Relaxed crystal structures

Cu8Cd3AlSn3MoSe12S4 (Pm), relaxed in r2SCAN:
{"group": "Pm", "cell": {"a": 8.146, "b": 8.109, "c": 11.174, "beta": 89.74}, "sites": [["Cu", "2c", 0, 0.2361, 0.002], ["Cu", "2c", 0.4931, 0.263, -0.0001], ["Cu", "2c", 0.4872, 0.2374, 0.4891], ["Cu", "2c", 0.004, 0.2645, 0.4881], ["Mo", "1a", 0.2363, 0, 0.2356], ["Cd", "1b", 0.7407, 0.5, 0.2294], ["Cd", "1a", 0.74, 0, 0.7341], ["Cd", "1b", 0.2407, 0.5, 0.7331], ["Sn", "1a", 0.7493, 0, 0.2423], ["Al", "1b", 0.2531, 0.5, 0.2291], ["Sn", "1a", 0.2497, 0, 0.7361], ["Sn", "1b", 0.7519, 0.5, 0.7397], ["Se", "1a", 0.4874, 0, 0.1058], ["Se", "1b", 0.0157, 0.5, 0.1056], ["Se", "1a", 0.0041, 0, 0.5938], ["Se", "1b", 0.5025, 0.5, 0.5932], ["Se", "2c", 0.7461, 0.2486, 0.3815], ["Se", "2c", 0.2473, 0.2597, 0.3609], ["Se", "2c", 0.2467, 0.2457, 0.8796], ["Se", "2c", 0.7472, 0.2507, 0.8864], ["S", "1a", 0.0023, 0, 0.1104], ["S", "1b", 0.477, 0.5, 0.11], ["S", "1a", 0.4865, 0, 0.5989], ["S", "1b", 0.9911, 0.5, 0.5974]]}
